Relaxed point defects in Lu3TaO7 (C2221)

Each is one defect in a periodic cell, named by the atoms that it adds and removes. Nearby atoms may have rearranged, and its site needn't be the most stable one. Unless it was free, the lattice is the bulk crystal's, which may come from another functional.

W in place of one Lu atom (Lu17O42Ta6W, charge +3), loosely relaxed in HSE06:
66
Lattice="3.7185 -5.1629 -7.3055 3.7185 5.1629 -7.3055 7.437 0 7.3055" pbc="T T T"
Lu 7.195 -0.171 -11.106
Ta 11.115 0.018 -10.901
O 7.728 1.799 -9.293
Lu 5.688 2.786 -9.213
Lu 5.43 -2.379 -9.136
O 7.379 -1.259 -9.127
O 11.141 -0.813 -9.126
O 9.899 1.559 -7.817
O 5.283 1.213 -7.656
O 5.912 -3.889 -7.563
Ta 11.198 -0.054 -7.303
Ta 3.782 -0.011 -7.327
O 9.5 -1.075 -7.083
Lu 7.293 -0.22 -7.123
O 5.926 3.883 -7.146
O 5.186 -1.34 -6.944
O 3.679 3.683 -5.583
O 3.76 -3.859 -5.466
Lu 9.199 -2.717 -5.505
O 3.816 0.694 -5.486
O 11.085 0.757 -5.513
O 7.452 1.318 -5.498
Lu 5.48 2.445 -5.522
Lu 9.423 2.396 -5.459
O 7.397 -1.486 -5.373
Lu 5.681 -2.787 -5.303
O 2.466 -1.347 -3.984
O 9.761 -1.331 -3.897
O 12.656 -1.311 -3.917
O 8.869 3.862 -3.894
O 5.863 4.011 -3.918
Ta 11.133 0.002 -3.667
O 5.338 -1.392 -3.564
Ta 3.754 0.02 -3.641
Lu 7.258 0.044 -3.586
O 8.984 -3.921 -3.499
O 5.334 1.268 -3.483
O 12.714 1.234 -3.445
O 9.765 1.315 -3.359
O 2.481 1.344 -3.297
O 6.301 -3.642 -3.074
O 11.173 -3.73 -1.894
Lu 9.439 -2.486 -1.866
O 11.153 3.796 -1.853
O 7.25 -1.43 -1.763
O 3.837 -0.739 -1.808
O 11.208 -0.743 -1.835
O 7.423 1.394 -1.756
Lu 9.151 2.716 -1.788
Lu 5.664 2.792 -1.843
W 5.475 -2.332 -1.686
O 8.961 -3.977 -0.267
O 9.725 1.261 -0.201
O 5.043 1.379 -0.241
Lu 0.203 0.031 -0.058
Ta 3.655 0.081 -0.009
O 5.128 -1.453 0.054
Lu 7.731 -0.013 0.05
O 9.675 -1.299 0.173
O 8.657 3.709 0.336
Lu 9.196 -2.776 1.781
O 7.436 -1.457 1.826
O 7.441 1.309 1.818
O 3.622 0.673 1.853
Lu 9.431 2.335 1.872
Lu 7.119 -0.035 3.623

W in place of one Lu atom (Lu17O42Ta6W, charge +2, atomic moments summing to 1 μB), loosely relaxed in HSE06:
66
Lattice="3.7185 -5.1629 -7.3055 3.7185 5.1629 -7.3055 7.437 0 7.3055" pbc="T T T"
Lu 7.187 -0.221 -11.144
Lu 5.706 2.828 -9.191
Lu 5.479 -2.447 -9.119
O 7.377 -1.223 -9.129
O 11.153 -0.802 -9.138
O 7.745 1.921 -9.057
O 5.246 1.237 -7.656
O 10.047 1.555 -7.666
O 5.837 -3.851 -7.421
Ta 11.226 -0.068 -7.289
Ta 3.775 -0.016 -7.323
O 9.507 -1.056 -7.069
Lu 7.278 -0.2 -7.115
O 5.97 3.869 -7.062
O 5.21 -1.296 -6.914
O 3.653 3.677 -5.619
Lu 9.174 -2.721 -5.514
O 3.779 0.724 -5.51
O 11.155 0.726 -5.486
O 7.443 1.338 -5.509
Lu 5.447 2.425 -5.532
Lu 9.441 2.37 -5.535
O 3.756 -3.866 -5.416
Lu 5.68 -2.791 -5.335
O 7.395 -1.456 -5.328
O 2.497 -1.367 -4.041
O 12.667 -1.294 -3.95
O 9.859 -1.406 -3.91
O 8.865 3.82 -3.937
O 5.842 4.016 -3.928
Ta 7.429 5.115 -3.653
Ta 3.731 0.031 -3.646
Ta 11.155 -0.017 -3.645
Lu 7.226 0.073 -3.57
O 8.971 -3.956 -3.451
O 5.285 -1.303 -3.493
O 5.307 1.31 -3.495
O 12.72 1.239 -3.393
O 9.703 1.251 -3.389
O 2.434 1.424 -3.431
O 6.266 -3.688 -3.169
O 11.216 -3.763 -1.931
Lu 9.492 -2.501 -1.859
O 11.136 3.784 -1.851
W 5.667 -2.479 -1.764
O 7.404 -1.467 -1.807
O 11.243 -0.792 -1.821
O 3.357 -0.411 -1.827
Lu 9.144 2.68 -1.793
Lu 5.654 2.818 -1.837
O 7.377 1.392 -1.735
O 4.93 1.498 -0.266
O 9.083 -4.063 -0.238
O 9.694 1.211 -0.243
Lu 0.202 0.061 -0.052
O 5.207 -1.275 -0.031
Lu 7.69 -0.081 0.038
Ta 3.694 0.046 -0.015
O 9.688 -1.337 0.182
O 8.63 3.632 0.297
Lu 9.208 -2.809 1.796
O 7.446 -1.487 1.843
O 7.397 1.27 1.793
Lu 9.401 2.31 1.848
O 3.67 0.716 1.857
Lu 7.129 -0.04 3.62

W in place of one Lu atom (Lu17O42Ta6W, charge +1, atomic moments summing to 1.9 μB), loosely relaxed in HSE06:
66
Lattice="3.7185 -5.1629 -7.3055 3.7185 5.1629 -7.3055 7.437 0 7.3055" pbc="T T T"
Lu 7.154 -0.068 -11.019
O 7.65 1.683 -9.438
Lu 5.759 2.779 -9.213
Lu 5.449 -2.461 -9.11
O 7.383 -1.297 -9.105
O 11.142 -0.804 -9.13
O 5.271 1.231 -7.665
O 9.65 1.366 -7.587
O 5.883 -3.854 -7.421
Ta 3.794 0.001 -7.324
Ta 11.161 -0.049 -7.308
O 9.522 -1.194 -7.082
Lu 7.421 -0.171 -7.126
O 5.927 3.86 -7.074
O 5.17 -1.301 -6.905
O 3.718 -3.859 -5.483
Lu 9.172 -2.776 -5.51
O 11.106 0.72 -5.495
O 3.776 0.76 -5.503
Lu 5.452 2.422 -5.499
Lu 9.409 2.382 -5.475
O 3.7 3.707 -5.522
O 7.395 -1.476 -5.364
O 7.42 1.305 -5.432
Lu 5.669 -2.793 -5.34
O 2.465 -1.394 -4.078
O 9.821 -1.379 -3.939
O 12.686 -1.285 -3.887
O 8.936 3.842 -3.878
O 5.971 3.918 -3.934
Ta 3.67 0.004 -3.665
Ta 11.138 -0.014 -3.653
Ta 7.452 5.13 -3.649
O 9.042 -3.95 -3.489
O 5.235 -1.325 -3.545
Lu 7.118 0.007 -3.546
O 2.233 1.301 -3.457
O 12.685 1.258 -3.456
O 5.222 1.288 -3.447
O 9.786 1.303 -3.34
O 6.303 -3.726 -3.208
Lu 9.44 -2.455 -1.887
O 11.187 3.796 -1.857
O 11.153 -3.751 -1.794
O 7.36 -1.446 -1.766
O 11.22 -0.773 -1.823
O 3.355 -0.432 -1.836
O 7.42 1.409 -1.79
Lu 9.176 2.738 -1.799
Lu 5.675 2.785 -1.843
W 5.591 -2.55 -1.743
O 8.744 -3.852 -0.334
O 5.051 1.36 -0.276
O 9.708 1.267 -0.227
Lu 0.318 -0.018 -0.007
Ta 3.726 0.003 -0.012
Lu 7.729 -0.029 0.013
O 5.051 -1.415 0.066
O 9.682 -1.287 0.175
O 8.732 3.782 0.308
Lu 9.162 -2.798 1.735
O 7.425 -1.46 1.798
O 3.686 0.696 1.842
O 7.431 1.318 1.774
Lu 9.424 2.379 1.853
Lu 7.228 0.007 3.642

W in place of one Lu atom (Lu17O42Ta6W, atomic moments summing to 0.9 μB), relaxed in HSE06:
66
Lattice="3.7185 -5.1629 -7.3055 3.7185 5.1629 -7.3055 7.437 0 7.3055" pbc="T T T"
Lu 7.339 -0.06 -11.027
Ta 11.128 0.074 -10.816
Lu 5.482 -2.377 -9.132
O 7.735 1.63 -9.11
Lu 5.811 2.785 -9.098
O 7.43 -1.291 -9.032
O 6.169 -3.832 -7.586
O 5.321 1.24 -7.57
Ta 11.06 0.103 -7.44
Lu 14.519 0.031 -7.339
Ta 3.727 0.058 -7.309
O 9.281 1.069 -7.265
Lu 7.231 -0.019 -7.17
O 9.851 -1.391 -7.027
O 5.164 -1.304 -7.049
O 6.296 3.701 -6.936
O 3.727 3.785 -5.586
O 3.695 -3.795 -5.501
Lu 5.696 -2.789 -5.524
O 11.204 0.748 -5.535
O 3.718 0.851 -5.494
Lu 9.209 -2.775 -5.442
O 7.454 -1.461 -5.448
Lu 9.348 2.371 -5.394
Lu 5.442 2.512 -5.36
O 7.309 1.308 -5.299
O 5.086 -1.148 -4.128
O 8.577 3.782 -3.999
O 9.905 -1.363 -3.909
O 2.201 -1.242 -3.913
O 12.784 -1.228 -3.901
O 5.745 4.1 -3.764
Ta 3.668 0.03 -3.663
Ta 11.234 0.029 -3.696
Lu 6.997 -0.049 -3.635
O 2.149 1.335 -3.489
O 8.976 -3.931 -3.378
O 6.093 -3.564 -3.401
O 12.78 1.291 -3.387
O 9.912 1.387 -3.407
O 5.123 1.346 -3.318
Lu 9.477 -2.376 -1.851
O 7.258 -1.595 -1.889
Lu 9.171 2.728 -1.883
O 11.176 -3.67 -1.773
O 11.212 -0.685 -1.834
O 3.567 -0.543 -1.838
O 7.458 1.287 -1.842
O 11.207 3.85 -1.829
O 7.471 4.219 -1.82
Lu 5.713 2.751 -1.713
W 5.856 -2.928 -1.561
O 9.887 1.443 -0.321
O 8.932 -3.821 -0.237
O 5.343 1.169 -0.119
O 5.372 -1.478 -0.037
Lu 7.249 -0.103 0.046
Ta 3.758 -0.023 0.025
O 9.621 -1.184 0.213
O 8.921 3.984 0.184
Lu 9.411 2.467 1.729
Lu 9.141 -2.715 1.824
O 7.496 1.313 1.779
O 7.354 -1.45 1.908
O 3.685 0.696 1.88
Lu 7.677 0.069 3.673

W in place of one Lu atom (Lu17O42Ta6W, charge -1, atomic moments summing to 1.8 μB), relaxed in HSE06:
66
Lattice="3.7185 -5.1629 -7.3055 3.7185 5.1629 -7.3055 7.437 0 7.3055" pbc="T T T"
Lu 7.374 -0.014 -10.974
O 7.68 1.516 -9.171
Lu 5.476 -2.382 -9.131
Lu 5.836 2.764 -9.097
O 7.429 -1.328 -9.027
O 6.166 -3.847 -7.59
O 5.328 1.238 -7.558
Ta 11.038 0.125 -7.461
Lu 14.513 0.024 -7.335
Ta 3.732 0.054 -7.309
Lu 7.268 -0.002 -7.192
O 9.285 1.113 -7.203
O 5.168 -1.307 -7.064
O 9.809 -1.363 -7.049
O 6.297 3.691 -6.933
O 3.736 3.783 -5.593
O 3.691 -3.792 -5.511
Lu 5.699 -2.796 -5.543
Lu 9.207 -2.777 -5.455
O 11.216 0.744 -5.536
O 3.716 0.851 -5.49
O 7.454 -1.461 -5.449
Lu 9.334 2.403 -5.362
Lu 5.44 2.508 -5.352
O 7.305 1.31 -5.285
O 5.08 -1.148 -4.143
O 8.594 3.816 -3.961
O 9.931 -1.375 -3.933
O 2.202 -1.248 -3.912
O 12.799 -1.221 -3.886
Ta 3.665 0.023 -3.658
Ta 11.239 0.026 -3.711
O 5.757 4.076 -3.746
Lu 6.997 -0.065 -3.625
Ta 7.378 -5.042 -3.455
O 6.01 -3.584 -3.46
O 2.144 1.327 -3.49
O 8.968 -3.906 -3.395
O 12.762 1.305 -3.396
O 9.904 1.376 -3.406
O 5.117 1.334 -3.308
Lu 9.455 -2.373 -1.853
O 7.326 -1.543 -1.893
Lu 9.177 2.737 -1.887
O 11.171 -3.679 -1.78
O 11.201 -0.68 -1.837
O 3.576 -0.56 -1.835
O 7.459 1.304 -1.842
O 11.215 3.846 -1.832
O 7.488 4.202 -1.81
Lu 5.719 2.756 -1.723
W 5.87 -2.964 -1.566
O 9.902 1.446 -0.325
O 8.94 -3.819 -0.231
O 5.337 1.185 -0.127
O 5.36 -1.442 -0.01
Lu 7.234 -0.112 0.015
Ta 3.77 -0.038 0.045
O 9.64 -1.186 0.231
O 8.921 3.98 0.181
Lu 9.416 2.478 1.729
Lu 9.14 -2.725 1.822
O 7.497 1.319 1.77
O 7.361 -1.449 1.904
O 3.688 0.687 1.887
Lu 7.665 0.066 3.668

W in place of one Lu atom (Lu17O42Ta6W, charge -2, atomic moments summing to 0.8 μB), loosely relaxed in HSE06:
66
Lattice="3.7185 -5.1629 -7.3055 3.7185 5.1629 -7.3055 7.437 0 7.3055" pbc="T T T"
Lu 7.378 -0.025 -11.012
Lu 5.456 -2.432 -9.133
O 7.418 -1.335 -9.094
O 7.743 1.474 -9.066
Lu 5.892 2.766 -9.109
O 6.064 -3.846 -7.559
O 5.266 1.212 -7.605
Ta 11.072 0.17 -7.508
Lu 14.555 0 -7.324
Lu 7.627 0.035 -7.244
O 9.486 1.408 -7.232
O 9.61 -1.156 -7.095
O 4.897 -1.433 -7.044
O 6.257 3.711 -6.983
O 3.644 -3.846 -5.561
Lu 5.641 -2.8 -5.578
Lu 9.14 -2.697 -5.497
O 7.378 -1.443 -5.539
O 3.738 0.778 -5.492
O 11.224 0.758 -5.534
O 3.74 3.732 -5.533
Lu 5.463 2.432 -5.425
O 7.42 1.325 -5.323
Lu 9.387 2.518 -5.28
O 5.183 -1.187 -4.078
O 2.432 -1.419 -3.908
O 12.687 -1.291 -3.906
O 9.727 -1.21 -3.93
O 5.939 3.907 -3.835
O 8.951 4.003 -3.756
Lu 7.046 -0.085 -3.668
Ta 11.225 0.045 -3.726
O 5.639 -3.894 -3.643
Ta 3.697 -0.026 -3.634
O 8.978 -3.802 -3.475
O 2.229 1.291 -3.457
Ta 7.333 -5.01 -3.44
O 12.815 1.232 -3.382
O 5.21 1.301 -3.392
O 9.999 1.467 -3.344
Lu 9.444 -2.343 -1.862
O 7.212 -1.703 -1.89
O 11.165 -0.693 -1.862
O 11.117 -3.688 -1.822
W 6.049 -3.25 -1.829
O 3.697 -0.551 -1.79
O 7.479 1.232 -1.844
Lu 5.721 2.74 -1.815
Lu 9.189 2.726 -1.793
O 11.252 3.824 -1.796
O 7.484 4.146 -1.805
O 8.971 -3.816 -0.244
O 5.241 1.361 -0.191
O 9.755 1.394 -0.212
Ta 11.154 0.048 -0.027
O 9.492 -1.163 0.147
Ta 3.783 -0.003 0.094
Lu 7.301 -0.047 0.094
O 8.929 3.973 0.206
O 5.334 -1.098 0.468
Lu 9.17 -2.725 1.792
O 7.415 1.368 1.791
Lu 9.419 2.417 1.796
O 3.682 0.781 1.914
O 7.469 -1.42 1.981
Lu 7.198 0.044 3.695

W in place of one Lu atom (Lu17O42Ta6W, charge -3), loosely relaxed in HSE06:
66
Lattice="3.7185 -5.1629 -7.3055 3.7185 5.1629 -7.3055 7.437 0 7.3055" pbc="T T T"
Lu 7.425 -0.02 -10.988
Ta 11.03 0.182 -10.692
Lu 5.429 -2.427 -9.133
O 7.405 -1.349 -9.079
O 7.72 1.444 -9.058
Lu 5.891 2.762 -9.113
O 6.014 -3.875 -7.554
Ta 11.072 0.209 -7.564
O 5.189 1.245 -7.626
Lu 14.593 0.003 -7.314
Lu 7.696 0.024 -7.249
O 9.483 1.438 -7.201
O 9.617 -1.159 -7.099
O 4.885 -1.432 -7.049
O 6.285 3.688 -6.981
Lu 5.645 -2.793 -5.584
O 3.665 -3.85 -5.532
Lu 9.142 -2.704 -5.512
O 7.384 -1.443 -5.538
O 11.23 0.741 -5.542
O 3.725 0.781 -5.497
O 3.746 3.726 -5.536
Lu 5.456 2.43 -5.424
O 7.419 1.335 -5.323
Lu 9.389 2.537 -5.267
O 5.182 -1.159 -4.102
O 9.737 -1.225 -3.951
O 2.447 -1.422 -3.906
O 12.682 -1.298 -3.9
O 5.886 3.932 -3.816
Lu 7.038 -0.078 -3.664
Ta 11.216 0.028 -3.743
O 8.959 4.005 -3.746
O 5.648 -3.835 -3.648
Ta 3.692 -0.014 -3.631
O 9.003 -3.813 -3.523
O 2.23 1.297 -3.456
O 12.805 1.232 -3.385
O 5.206 1.312 -3.393
O 9.99 1.453 -3.351
Lu 9.378 -2.419 -1.855
O 7.221 -1.647 -1.892
O 11.14 -0.697 -1.865
O 11.114 -3.702 -1.844
W 6.064 -3.261 -1.81
O 3.695 -0.544 -1.787
O 7.469 1.245 -1.846
Lu 9.216 2.726 -1.785
Lu 5.731 2.766 -1.815
O 11.266 3.82 -1.801
O 7.53 4.117 -1.805
O 9.044 -3.838 -0.191
O 5.185 1.392 -0.211
O 9.694 1.351 -0.203
Ta 11.132 0.034 -0.036
Lu 7.361 -0.054 0.079
Ta 3.783 0.008 0.108
O 9.48 -1.187 0.154
O 8.97 3.964 0.188
O 5.353 -1.059 0.478
Lu 9.178 -2.756 1.813
O 7.417 1.365 1.776
Lu 9.416 2.43 1.785
O 3.665 0.779 1.916
O 7.482 -1.434 1.987
Lu 7.187 0.041 3.682

Cl in place of one O atom (ClLu18O41Ta6, charge -1), loosely relaxed in r2SCAN:
66
Lattice="3.7185 -5.1629 -7.3055 3.7185 5.1629 -7.3055 7.437 0 7.3055" pbc="T T T"
Lu 7.048 0.011 -10.954
Lu 5.49 -2.498 -9.165
O 7.497 -1.35 -9.207
Lu 5.692 2.83 -9.208
O 11.203 -0.81 -9.073
O 7.401 1.457 -9.107
O 4.924 1.521 -7.651
O 9.683 1.306 -7.563
O 5.882 -3.853 -7.421
Lu 7.845 0.043 -7.423
Ta 11.243 0.003 -7.2
O 5.888 3.923 -7.116
O 9.68 -1.257 -7.047
Cl 5.372 -1.059 -6.867
O 12.736 -1.137 -6.918
O 7.411 1.301 -5.662
O 3.617 0.813 -5.573
Lu 5.433 2.349 -5.582
O 3.689 -3.807 -5.471
Lu 9.189 -2.75 -5.46
Lu 9.404 2.398 -5.531
O 11.135 0.781 -5.42
O 7.451 -1.577 -5.265
O 3.77 3.74 -5.346
Lu 5.776 -2.985 -5.239
O 2.289 -1.307 -3.997
O 6.285 3.673 -4.02
O 5.141 -1.391 -3.861
O 9.787 -1.325 -3.856
O 9.065 3.878 -3.856
O 12.646 -1.221 -3.801
Ta 3.717 -0.018 -3.816
Lu 7.357 0.022 -3.693
O 9.372 1.248 -3.631
Ta 7.493 5.076 -3.589
O 5.284 1.218 -3.532
O 12.624 1.343 -3.466
O 8.996 -3.915 -3.427
Ta 11.028 0.122 -3.411
O 2.348 1.314 -3.377
O 6.067 -3.949 -3.273
Lu 9.439 -2.41 -1.87
O 7.418 -1.355 -1.859
O 3.677 -0.657 -1.874
Lu 9.212 2.615 -1.925
Lu 5.742 2.73 -1.928
O 11.167 -3.785 -1.791
Lu 5.441 -2.36 -1.808
O 11.274 -0.989 -1.772
O 7.4 1.395 -1.807
O 11.134 3.812 -1.842
Ta 10.871 0.329 -0.352
O 8.761 -3.741 -0.298
O 5.019 1.419 -0.317
O 9.334 1.455 -0.068
Lu 0.171 -0.053 0.036
Ta 3.713 0.036 -0.038
Lu 7.553 -0.016 0.022
O 9.566 -1.15 0.124
O 5.138 -1.267 0.225
Lu 9.139 -2.715 1.74
O 7.411 -1.435 1.788
O 3.771 0.655 1.86
O 7.42 1.351 1.881
Lu 9.399 2.472 1.948
Lu 7.213 0 3.668

Cl in place of one O atom (ClLu18O41Ta6, charge +1), loosely relaxed in r2SCAN:
66
Lattice="3.7185 -5.1629 -7.3055 3.7185 5.1629 -7.3055 7.437 0 7.3055" pbc="T T T"
Lu 7.207 0.007 -10.937
Lu 5.489 -2.45 -9.173
O 7.511 -1.371 -9.17
Lu 5.684 2.794 -9.234
O 11.152 -0.775 -9.115
O 7.375 1.431 -8.996
O 4.661 1.584 -7.761
O 5.973 -3.844 -7.479
O 9.681 1.287 -7.508
Lu 7.879 -0.019 -7.331
Ta 11.221 0.001 -7.282
O 9.688 -1.309 -7.09
O 5.938 3.898 -7.112
Cl 5.382 -1.028 -6.89
Lu 5.431 2.374 -5.592
O 3.747 -3.801 -5.499
Lu 9.207 -2.773 -5.497
O 3.596 0.747 -5.547
O 11.151 0.745 -5.46
O 7.449 1.288 -5.532
Lu 9.431 2.383 -5.416
O 3.75 3.727 -5.423
Lu 5.786 -2.94 -5.257
O 7.483 -1.55 -5.324
O 2.334 -1.359 -4.005
O 9.896 -1.351 -3.971
O 6.2 3.723 -4.041
O 5.205 -1.345 -3.842
O 12.737 -1.271 -3.793
O 9.007 3.877 -3.84
Ta 3.68 -0.041 -3.712
Lu 7.12 -0.031 -3.674
Ta 11.177 0.018 -3.615
Ta 7.452 5.101 -3.638
O 5.205 1.248 -3.538
O 12.761 1.269 -3.497
O 8.961 -3.901 -3.427
O 2.309 1.281 -3.361
O 5.982 -3.962 -3.3
O 9.915 1.381 -3.239
O 7.454 1.441 -1.99
Lu 9.418 -2.384 -1.881
Lu 5.738 2.713 -1.927
O 11.167 -3.69 -1.785
Lu 5.418 -2.428 -1.765
O 7.385 -1.361 -1.839
O 11.164 -0.756 -1.774
O 3.706 -0.715 -1.85
Lu 9.139 2.839 -1.811
O 11.152 3.884 -1.84
O 8.791 -3.798 -0.33
O 5.229 1.253 -0.304
O 9.281 1.362 -0.165
Ta 10.78 0.267 -0.124
Lu 0.259 -0.002 0.006
Ta 3.748 0.001 -0.016
Lu 7.381 -0.04 0.021
O 9.556 -1.244 0.17
O 5.141 -1.33 0.297
O 8.915 3.906 0.329
Lu 9.158 -2.763 1.744
O 7.417 -1.449 1.823
O 3.763 0.696 1.84
O 7.436 1.336 1.87
Lu 9.388 2.45 1.928
Lu 7.207 0.026 3.671

Cl in place of one O atom (ClLu18O41Ta6, charge -3), loosely relaxed in r2SCAN:
66
Lattice="3.7185 -5.1629 -7.3055 3.7185 5.1629 -7.3055 7.437 0 7.3055" pbc="T T T"
Lu 7.049 -0.008 -10.932
Lu 5.553 -2.598 -9.181
O 7.506 -1.386 -9.186
Lu 5.685 2.762 -9.191
O 11.219 -0.795 -9.101
O 7.398 1.347 -9.092
O 4.878 1.535 -7.616
O 9.665 1.267 -7.54
Lu 7.856 -0.023 -7.365
O 5.887 -3.79 -7.336
Ta 11.263 -0.003 -7.224
O 5.894 3.977 -7.155
Lu 3.913 5.086 -7.235
O 9.713 -1.282 -7.044
O 12.794 -1.107 -6.954
Cl 5.348 -1.033 -6.854
O 7.418 1.323 -5.674
Lu 5.422 2.357 -5.602
Lu 9.415 2.423 -5.572
O 3.586 0.87 -5.489
O 3.701 -3.802 -5.436
Lu 9.195 -2.793 -5.432
O 11.164 0.746 -5.424
O 7.487 -1.532 -5.348
O 3.772 3.75 -5.341
Lu 5.778 -2.933 -5.207
O 6.267 3.683 -4.018
O 2.288 -1.309 -3.915
O 9.073 3.872 -3.886
O 5.209 -1.312 -3.822
O 9.795 -1.336 -3.833
O 12.67 -1.246 -3.787
Lu 7.301 0.003 -3.714
O 9.414 1.26 -3.667
Ta 7.523 5.067 -3.679
O 5.323 1.248 -3.597
Ta 3.682 0.098 -3.53
O 1.99 1.21 -3.511
O 12.635 1.312 -3.466
O 9.036 -3.92 -3.409
Ta 11.032 0.106 -3.396
O 6.104 -3.946 -3.291
Lu 9.222 2.612 -1.96
O 7.431 -1.362 -1.877
O 3.719 -1.029 -1.851
O 7.414 1.385 -1.897
Lu 5.715 2.667 -1.92
Lu 5.462 -2.424 -1.809
Lu 9.456 -2.398 -1.842
O 11.14 3.806 -1.847
O 11.159 -3.785 -1.682
O 11.305 -0.975 -1.743
O 8.7 -3.692 -0.294
Ta 3.72 0.142 -0.264
Ta 10.822 0.321 -0.282
O 5.314 1.331 -0.181
O 9.28 1.459 -0.085
Lu 7.333 0.011 0.006
O 5.231 -1.223 0.15
O 9.585 -1.173 0.151
Lu 9.166 -2.67 1.784
O 7.426 -1.423 1.799
O 3.79 0.683 1.811
O 7.404 1.362 1.86
Lu 9.386 2.448 1.915
Lu 7.355 0.034 3.679

Cl in place of one O atom (ClLu18O41Ta6, charge -2, atomic moments summing to 0.7 μB), loosely relaxed in r2SCAN:
66
Lattice="3.7185 -5.1629 -7.3055 3.7185 5.1629 -7.3055 7.437 0 7.3055" pbc="T T T"
Lu 7.059 -0.009 -10.937
Lu 5.488 -2.521 -9.175
O 7.501 -1.412 -9.187
Lu 5.694 2.771 -9.188
O 11.223 -0.802 -9.089
O 7.397 1.358 -9.092
O 4.881 1.534 -7.612
O 9.656 1.267 -7.542
O 5.928 -3.802 -7.405
Lu 7.844 -0.029 -7.361
Ta 11.258 0.003 -7.212
Lu 3.903 5.075 -7.243
O 9.711 -1.286 -7.053
O 5.904 3.956 -7.111
O 12.793 -1.098 -6.936
Cl 5.335 -1.05 -6.864
O 7.41 1.308 -5.658
Lu 5.433 2.355 -5.58
Lu 9.416 2.416 -5.557
O 3.709 -3.818 -5.457
O 3.59 0.83 -5.508
Lu 9.201 -2.781 -5.44
O 11.159 0.76 -5.422
O 7.478 -1.544 -5.35
O 3.77 3.73 -5.331
Lu 5.786 -2.961 -5.237
O 2.309 -1.337 -3.964
O 6.28 3.684 -4.006
O 5.191 -1.335 -3.863
O 9.084 3.882 -3.871
O 9.788 -1.326 -3.845
O 12.661 -1.241 -3.789
Ta 3.697 0.032 -3.669
Lu 7.313 0.013 -3.706
O 9.408 1.264 -3.658
Ta 7.53 5.073 -3.643
O 5.285 1.25 -3.532
O 12.638 1.314 -3.463
O 9.03 -3.913 -3.418
Ta 11.026 0.123 -3.404
O 2.082 1.211 -3.43
O 6.107 -3.937 -3.292
Lu 9.433 -2.39 -1.853
O 7.405 -1.354 -1.876
O 3.699 -0.929 -1.86
O 7.43 1.397 -1.887
Lu 9.24 2.617 -1.948
Lu 5.769 2.731 -1.908
Lu 5.443 -2.416 -1.81
O 11.282 -0.971 -1.758
O 11.161 3.814 -1.846
O 11.143 -3.772 -1.689
O 8.687 -3.695 -0.309
Ta 10.821 0.327 -0.31
Ta 3.736 0.093 -0.165
O 5.283 1.328 -0.225
O 9.29 1.468 -0.071
Lu 7.362 0.016 0.002
O 9.573 -1.163 0.135
O 5.216 -1.246 0.179
Lu 9.156 -2.695 1.751
O 7.428 -1.425 1.798
O 3.791 0.663 1.823
O 7.416 1.362 1.877
Lu 9.384 2.455 1.934
Lu 7.337 0.033 3.683

Cl in place of one O atom (ClLu18O41Ta6, atomic moments summing to 0.7 μB), loosely relaxed in r2SCAN:
66
Lattice="3.7185 -5.1629 -7.3055 3.7185 5.1629 -7.3055 7.437 0 7.3055" pbc="T T T"
Lu 7.081 0.019 -10.951
Lu 5.481 -2.486 -9.165
O 7.484 -1.339 -9.202
Lu 5.704 2.845 -9.21
O 11.183 -0.799 -9.089
O 7.405 1.462 -9.092
O 4.879 1.529 -7.685
O 9.69 1.31 -7.546
O 5.892 -3.847 -7.435
Lu 7.847 0.045 -7.411
Ta 11.229 0.004 -7.228
O 9.67 -1.259 -7.065
O 5.887 3.921 -7.125
Cl 5.396 -1.058 -6.867
O 3.615 0.784 -5.579
O 7.43 1.299 -5.624
Lu 5.439 2.359 -5.59
O 3.696 -3.808 -5.469
Lu 9.192 -2.764 -5.487
Lu 9.402 2.394 -5.49
O 11.142 0.752 -5.423
O 3.759 3.733 -5.371
Lu 5.775 -2.969 -5.241
O 7.465 -1.576 -5.246
O 2.278 -1.294 -3.99
O 6.26 3.69 -4.03
O 5.144 -1.388 -3.854
O 9.84 -1.355 -3.903
O 12.654 -1.224 -3.824
Ta 3.719 -0.025 -3.782
O 9.045 3.874 -3.849
Lu 7.337 0.029 -3.679
Ta 7.475 5.093 -3.615
Ta 11.073 0.081 -3.49
O 5.28 1.221 -3.546
O 9.464 1.245 -3.492
O 8.995 -3.922 -3.436
O 2.376 1.341 -3.38
O 12.633 1.335 -3.449
O 6.057 -3.943 -3.271
Lu 9.435 -2.421 -1.88
O 7.431 -1.349 -1.858
O 3.685 -0.663 -1.87
Lu 5.716 2.731 -1.938
Lu 9.132 2.761 -1.865
O 11.172 -3.774 -1.807
Lu 5.445 -2.363 -1.796
O 11.228 -0.925 -1.768
O 7.393 1.422 -1.812
O 11.126 3.805 -1.844
O 8.773 -3.76 -0.299
O 5.041 1.395 -0.322
Ta 10.87 0.3 -0.249
O 9.348 1.42 -0.13
Lu 0.183 -0.044 0.03
Ta 3.714 0.034 -0.033
Lu 7.518 -0.028 0.016
O 5.126 -1.284 0.249
O 9.565 -1.177 0.152
O 8.989 3.979 0.338
Lu 9.147 -2.719 1.747
O 7.405 -1.45 1.792
O 3.76 0.668 1.852
O 7.434 1.338 1.861
Lu 9.395 2.464 1.932
Lu 7.218 -0.01 3.654
